Relaxed surfaces of Mg2BeN2 (I4/mmm)

Miller indices refer to the conventional cell with roughly a = 3.1 Å, c = 10.9 Å. A slab's termination, or an adsorbate's site, needn't be the most stable one. Unless it was free, the lattice is the bulk crystal's, which may come from another functional.

A (110) slab (6 Be, 12 Mg and 12 N atoms), relaxed in r2SCAN:
30
Lattice="4.4032 0 0 -2.2016 5.4826 0 0 0 25.3279" pbc="T T F"
Be 0 0 6.975
N 0 1.528 7.146
N 2.202 3.955 7.146
Mg 2.202 1.866 7.222
Mg 0 3.617 7.222
Be 2.202 0 9.342
N 2.202 1.528 9.366
Mg 0 1.779 9.365
Mg 2.202 3.704 9.365
N 0 3.954 9.366
Be 0 0 11.572
N 0 1.524 11.565
Mg 2.202 1.808 11.56
Mg 0 3.675 11.56
N 2.202 3.959 11.565
Be 2.202 0 13.756
N 2.202 1.524 13.763
Mg 0 1.808 13.768
Mg 2.202 3.675 13.768
N 0 3.959 13.763
Be 0 0 15.986
N 0 1.528 15.962
Mg 2.202 1.779 15.963
Mg 0 3.704 15.963
N 2.202 3.954 15.962
Mg 0 1.866 18.106
Mg 2.202 3.617 18.106
N 2.202 1.528 18.182
N 0 3.955 18.182
Be 2.202 0 18.353
